Relaxed surfaces of Sb7P (R3m)

Miller indices refer to the conventional cell with roughly a = 8.4 Å, c = 11.2 Å. A slab's termination, or an adsorbate's site, needn't be the most stable one. Unless it was free, the lattice is the bulk crystal's, which may come from another functional.

A (0001) slab (3 P and 21 Sb atoms), relaxed in r2SCAN+D4 with the first 8 atoms held:
24
Lattice="8.4558 0 0 -4.2279 7.3229 0 0 0 23.4426" pbc="T T F"
Sb 4.228 2.441 10.963
Sb 0 2.582 10.959
Sb -1.992 6.032 10.959
Sb 1.992 6.032 10.959
P 0 4.882 12.224
Sb 2.104 1.215 12.483
Sb 6.352 1.215 12.483
Sb 4.228 4.894 12.483
Sb 0 4.882 7.063
Sb 1.913 1.105 7.191
Sb 6.542 1.105 7.191
Sb 4.228 5.113 7.191
P 0 0 8.605
Sb -2.103 3.668 8.62
Sb 2.103 3.668 8.62
Sb 0 7.311 8.62
Sb 4.228 0.099 14.798
Sb 2.199 3.612 14.798
Sb 6.256 3.612 14.798
Sb 0 0 14.865
P 4.228 2.441 16.025
Sb 0 2.454 16.364
Sb -2.103 6.096 16.364
Sb 2.103 6.096 16.364

A (10-14) slab (4 P and 28 Sb atoms), relaxed in r2SCAN+D4 with the first 12 atoms held:
32
Lattice="8.4558 0 0 0 10.4843 0 0 0 24.5926" pbc="T T F"
Sb 2.124 8.065 10.777
Sb 6.332 8.065 10.777
Sb 2.236 3.023 11.113
Sb 6.22 3.023 11.113
P 4.228 4.555 11.871
Sb 0 4.638 12.117
Sb 0 9.901 12.523
Sb 4.228 10.033 12.475
Sb 2.104 1.245 13.445
Sb 6.352 1.245 13.445
Sb 1.992 6.687 13.78
Sb 6.464 6.687 13.78
Sb 4.228 2.588 7.149
Sb 0 2.347 7.463
Sb 2.082 4.146 8.242
Sb 6.374 4.146 8.242
Sb 1.915 9.802 8.49
Sb 6.541 9.802 8.49
Sb 4.228 0.853 9.405
P 0 0.749 9.51
Sb 0 6.368 9.835
Sb 4.228 6.242 9.898
P 0 8.21 14.515
Sb 4.228 8.283 14.767
Sb 4.228 3.429 15.085
Sb 0 3.392 15.248
Sb 2.254 0.16 16.239
Sb 6.202 0.16 16.239
Sb 2.122 5.076 16.181
Sb 6.334 5.076 16.181
P 4.228 1.666 16.981
Sb 0 1.589 17.434

A (20-25) slab (6 P and 42 Sb atoms), relaxed in r2SCAN+D4 with the first 24 atoms held:
48
Lattice="8.4558 0 0 -4.2279 14.3982 0 0 0 26.5827" pbc="T T F"
Sb 2.236 3.746 10.985
Sb 6.22 3.746 10.985
Sb 4.228 10.887 11.025
Sb 0 10.766 11.097
P 4.228 5.392 11.447
Sb 0 5.52 11.673
Sb -2.104 12.734 11.663
Sb 2.104 12.734 11.663
Sb -1.992 7.841 12.927
Sb 1.992 7.841 12.927
Sb 0 0.464 13.039
Sb 4.228 0.584 12.967
P 0 9.487 13.389
Sb 2.104 2.431 13.606
Sb 6.352 2.431 13.606
Sb 4.228 9.615 13.615
Sb 0 4.68 14.91
Sb -2.236 11.937 14.87
Sb 2.236 11.937 14.87
Sb 4.228 4.559 14.982
P 4.228 13.583 15.332
Sb 2.124 6.526 15.548
Sb 6.332 6.526 15.548
Sb 0 13.71 15.558
Sb 4.228 2.643 7.222
Sb 0 2.454 7.548
Sb 2.074 4.374 7.977
Sb 6.382 4.374 7.977
Sb 0 6.872 9.145
Sb -2.312 14.048 9.111
Sb 2.312 14.048 9.111
Sb 4.228 6.721 9.268
Sb 4.228 1.315 9.75
P 0 1.239 9.857
Sb -2.146 8.579 9.897
Sb 2.146 8.579 9.897
Sb 2.228 1.686 16.555
Sb 6.228 1.686 16.555
Sb 0 8.948 16.707
Sb 4.228 8.944 16.864
P 4.228 3.234 17.15
Sb 0 3.301 17.465
Sb -2.105 10.756 17.506
Sb 2.105 10.756 17.506
Sb 1.958 5.923 18.477
Sb 6.498 5.923 18.477
P 0 7.549 18.908
Sb 4.228 7.548 19.342
